Relaxed structures from a DFT study of an O vacancy holding one H in amorphous InGaZnO4 of low density (5.53 g/cm³)

They can include metastable forms and reference structures, such as a clean host or a free molecule. Learned potentials proposed many of the starting structures, and made any amorphous part.

A periodic cell (Ga24HIn24O95Zn24, charge +1), relaxed in r2SCAN:
168
Lattice="13.1425 0 0 0 13.1425 0 0 0 13.1425" pbc="T T T"
O 3.769 0.152 0.098
O 5.512 10.791 0.083
Zn 5.219 4.446 0.168
Zn 7.489 2.084 0.275
Zn 9.95 7.038 0.346
O 11.222 0.937 0.411
O 3.348 5.143 0.604
O 11.823 7.344 0.573
O 11.3 4.104 0.828
Ga 8.528 9.599 0.837
Ga 6.64 12.137 0.816
O 4.201 7.954 0.913
Ga 5.476 9.216 1.047
O 7.121 8.346 1.068
Ga 2.334 8.592 1.132
O 0.991 0.026 1.293
Zn 2.338 3.532 1.321
In 12.77 5.49 1.27
In 11.81 9.588 1.279
O 2.899 10.351 1.262
O 5.816 5.691 1.506
O 8.912 6.018 1.633
O 7.909 11.108 1.607
Ga 12.326 0.27 1.671
In 9.43 4.019 1.809
Zn 3.964 0.727 1.918
Ga 4.031 6.326 1.897
O 9.911 9.084 1.923
Ga 7.26 6.678 2.029
O 8.025 2.386 2.119
O 3.794 2.592 2.244
O 0.561 9.313 2.18
O 12.075 11.605 2.185
In 1.496 11.418 2.323
O 5.935 13.136 2.256
O 0.964 4.114 2.589
O 2.394 7.439 2.64
H 6.705 10.249 2.641
O 5.779 9.957 2.869
O 12.209 1.464 3.086
O 12.927 6.407 3.21
O 3.347 12.582 3.336
O 3.987 5.35 3.516
Ga 0.771 7.969 3.477
In 6.933 1.55 3.602
O 10.197 3.88 3.728
Ga 3.977 3.488 3.801
O 7.122 6.996 3.819
In 5.22 11.819 3.836
In 8.978 9.61 3.852
Ga 1.107 5.244 4.116
In 10.454 1.868 4.203
In 0.24 2.632 4.279
O 0.946 11.731 4.265
O 10.986 9.755 4.389
In 12.075 11.453 4.4
O 5.563 2.941 4.563
Zn 11.262 5.275 4.56
Zn 6.334 8.645 4.579
O 2.36 3.468 4.793
O 10.829 13.012 4.921
O 6.103 0.199 4.989
Ga 3.848 6.411 5.021
O 8.568 1.521 5.056
O 12.922 4.472 5.148
O 4.49 8.12 5.202
O 0.299 8.434 5.189
In 2.39 12.917 5.216
O 2.043 6.335 5.266
Zn 8.383 6.545 5.261
O 10.303 6.738 5.264
O 5.441 10.679 5.597
O 0.969 1.274 5.821
In 11.445 8.367 5.829
O 11.591 2.311 5.938
O 8.052 11.417 5.92
Zn 9.182 12.886 5.957
O 3.621 1.334 6.092
Zn 6.06 4.196 6.055
Ga 5.431 1.369 6.274
O 7.907 4.905 6.34
O 7.388 8.065 6.287
Ga 2.306 2.557 6.429
Zn 8.394 2.878 6.418
O 4.805 5.575 6.353
In 3.794 9.694 6.458
Zn 1.292 7.501 6.623
O 2.844 11.538 6.626
O 12.473 11.487 6.685
In 12.125 0.444 6.771
Ga 6.457 11.753 6.785
Zn 8.18 9.711 6.958
O 6.529 2.581 7.092
In 5.853 7.104 7.287
O 10.04 9.379 7.263
O 2.009 9.143 7.444
Zn 1.095 10.923 7.362
Zn 11.653 3.348 7.543
O 5.607 0.02 7.622
O 10.152 12.953 7.698
O 12.03 7.923 7.856
O 9.576 3.168 7.967
O 2.207 3.326 8.01
Zn 10.95 11.093 8.002
O 4.71 8.62 8.116
O 6.977 10.654 8.23
In 8.273 4.941 8.446
O 1.468 6.748 8.462
O 12.181 1.485 8.61
O 12.458 4.654 8.613
Ga 10.299 8.044 8.571
Zn 1.267 4.841 8.758
O 9.883 6.243 8.835
O 6.675 6.218 8.928
O 1.159 11.889 9.034
In 9.715 1.368 9.063
Ga 5.969 0.863 9.231
Ga 0.065 7.682 9.224
In 2.83 8.587 9.379
O 5.046 2.499 9.627
In 5.765 9.832 9.604
O 7.73 0.728 9.658
Zn 3.091 2.757 9.672
Ga 11.324 5.435 9.804
O 11.511 10.638 9.765
In 3.012 12.311 9.845
O 9.468 8.839 9.981
O 3.852 10.372 9.989
Ga 0.11 1.171 10.054
O 0.906 8.97 10.218
O 2.01 1.181 10.283
O 7.71 3.937 10.255
O 4.9 13.043 10.424
O 2.186 4.367 10.545
Zn 5.551 6.707 10.495
O 12.161 6.924 10.533
O 3.688 7.218 10.62
In 0.251 10.941 10.731
Ga 5.968 3.6 10.763
O 10.494 4.305 10.941
O 6.559 8.409 10.876
O 10.044 1.242 11.084
O 12.774 2.631 11.156
Ga 8.302 7.997 11.153
Ga 10.413 10.086 11.19
O 12.899 12.984 11.349
Zn 8.397 13.064 11.29
O 5.238 5.1 11.466
Ga 8.803 4.633 11.569
O 2.112 11.676 11.735
Ga 1.004 3.63 11.784
O 9.616 11.649 11.787
O 8.729 6.41 11.944
In 2.615 6.11 11.973
Zn 11.063 12.902 12.008
Zn 5.132 0.89 12.092
Zn 12.917 7.89 12.129
O 12.05 9.859 12.296
In 11.011 2.725 12.36
O 9.273 8.981 12.442
In 1.696 0.489 12.514
O 5.836 2.715 12.48
O 7.061 0.267 12.709
O 0.706 5.214 12.653
O 1.598 7.818 12.807
Zn 3.647 11.294 12.846
O 1.868 2.507 12.937
O 8.858 3.394 12.932

A periodic cell (Ga24HIn24O95Zn24, charge +1), relaxed in HSE06:
168
Lattice="13.1425 0 0 0 13.1425 0 0 0 13.1425" pbc="T T T"
O 3.759 0.158 0.112
Zn 5.225 4.456 0.137
O 5.502 10.793 0.13
Zn 7.49 2.088 0.278
Zn 9.952 7.024 0.349
O 11.233 0.947 0.403
O 3.355 5.157 0.574
O 11.823 7.329 0.568
O 11.297 4.099 0.823
Ga 6.641 12.139 0.845
Ga 8.527 9.594 0.865
O 4.202 7.978 0.975
O 7.119 8.349 1.107
Ga 2.322 8.581 1.142
Ga 5.484 9.228 1.098
O 0.969 0.001 1.28
Zn 2.346 3.537 1.297
In 12.764 5.478 1.257
In 11.802 9.611 1.263
O 2.855 10.344 1.276
O 5.821 5.693 1.482
O 8.907 6 1.629
O 7.912 11.108 1.615
Ga 12.314 0.277 1.677
In 9.435 4.01 1.804
Zn 3.971 0.725 1.938
Ga 4.042 6.319 1.873
O 9.931 9.099 1.928
Ga 7.262 6.661 2.034
O 8.014 2.406 2.119
O 3.789 2.598 2.233
O 0.52 9.321 2.186
O 12.046 11.616 2.188
O 5.941 -0.001 2.273
In 1.468 11.413 2.324
O 0.978 4.119 2.574
O 2.342 7.429 2.632
H 6.72 10.27 2.672
O 5.797 9.987 2.901
O 12.213 1.475 3.091
O 12.904 6.387 3.193
O 3.358 12.576 3.353
O 3.987 5.371 3.494
Ga 0.726 7.963 3.462
In 6.945 1.581 3.61
O 10.208 3.877 3.71
Ga 3.987 3.507 3.775
O 7.117 6.952 3.821
In 8.994 9.596 3.858
In 5.232 11.845 3.868
Ga 1.109 5.249 4.094
In 10.481 1.892 4.233
In 0.274 2.635 4.248
O 0.92 11.764 4.243
O 10.978 9.784 4.443
In 12.062 11.47 4.398
O 5.577 2.98 4.52
Zn 11.28 5.288 4.523
Zn 6.34 8.608 4.562
O 2.381 3.465 4.775
O 10.835 13.028 4.924
O 6.115 0.237 4.978
O 8.586 1.544 5.049
Ga 3.844 6.433 4.997
O 12.934 4.453 5.11
O 4.472 8.146 5.161
O 0.266 8.397 5.18
In 2.38 12.92 5.202
O 2.046 6.325 5.25
Zn 8.391 6.537 5.265
O 10.312 6.741 5.259
O 5.421 10.722 5.627
O 0.984 1.289 5.787
In 11.43 8.365 5.843
O 11.598 2.311 5.961
Zn 6.063 4.208 6.025
O 8.043 11.439 5.957
Zn 9.182 12.9 5.95
O 3.627 1.323 6.087
Ga 5.431 1.355 6.286
O 4.818 5.605 6.317
O 7.373 8.058 6.283
Ga 2.321 2.557 6.407
Zn 8.383 2.88 6.431
O 7.913 4.904 6.359
In 3.794 9.691 6.443
Zn 1.293 7.493 6.608
O 2.82 11.514 6.568
O 12.479 11.515 6.694
In 12.119 0.452 6.773
Ga 6.456 11.736 6.827
Zn 8.178 9.708 6.944
O 6.51 2.594 7.065
In 5.856 7.096 7.284
O 10.031 9.371 7.285
O 2.023 9.13 7.431
Zn 1.104 10.923 7.361
O 5.621 0.022 7.633
Zn 11.643 3.318 7.59
O 10.151 12.968 7.704
O 12.023 7.932 7.865
O 9.56 3.148 7.991
O 2.227 3.328 7.986
Zn 10.956 11.101 8.008
O 4.707 8.604 8.096
O 6.971 10.628 8.25
In 8.278 4.95 8.45
O 1.458 6.744 8.451
O 12.212 1.471 8.607
O 12.456 4.65 8.625
Ga 10.303 8.045 8.59
Zn 1.268 4.833 8.743
O 9.885 6.243 8.842
O 6.665 6.203 8.908
O 1.196 11.862 9.046
In 9.681 1.352 9.069
Ga 0.069 7.683 9.217
Ga 5.959 0.846 9.251
In 2.827 8.584 9.364
O 5.055 2.486 9.63
In 5.755 9.792 9.593
O 7.718 0.714 9.674
Zn 3.089 2.752 9.656
Ga 11.33 5.44 9.81
O 11.519 10.639 9.773
In 3.017 12.293 9.882
O 9.491 8.825 10.013
O 3.859 10.358 9.959
Ga 0.119 1.17 10.061
O 0.913 8.974 10.2
O 2.012 1.175 10.288
O 7.722 3.955 10.255
O 4.887 13.04 10.438
O 2.176 4.361 10.543
Zn 5.538 6.696 10.478
O 12.177 6.923 10.528
O 3.669 7.209 10.605
In 0.257 10.938 10.718
Ga 5.985 3.588 10.751
O 6.565 8.393 10.858
O 10.507 4.322 10.959
O 10.041 1.248 11.075
O 12.771 2.623 11.162
Ga 8.304 8.005 11.174
Ga 10.419 10.09 11.195
O 12.912 12.973 11.34
Zn 8.395 13.058 11.311
O 5.25 5.085 11.439
Ga 8.813 4.636 11.573
O 2.114 11.673 11.747
Ga 1.004 3.619 11.779
O 9.634 11.655 11.777
O 8.733 6.412 11.945
In 2.592 6.111 11.958
Zn 11.073 12.916 11.998
Zn 5.133 0.884 12.111
Zn 12.913 7.887 12.136
O 12.049 9.855 12.298
In 11.01 2.727 12.356
In 1.691 0.481 12.519
O 5.849 2.712 12.467
O 9.252 8.998 12.458
O 7.06 0.259 12.73
O 0.715 5.197 12.66
O 1.605 7.816 12.803
O 1.85 2.491 12.933
O 8.866 3.394 12.929
Zn 3.635 11.303 12.896
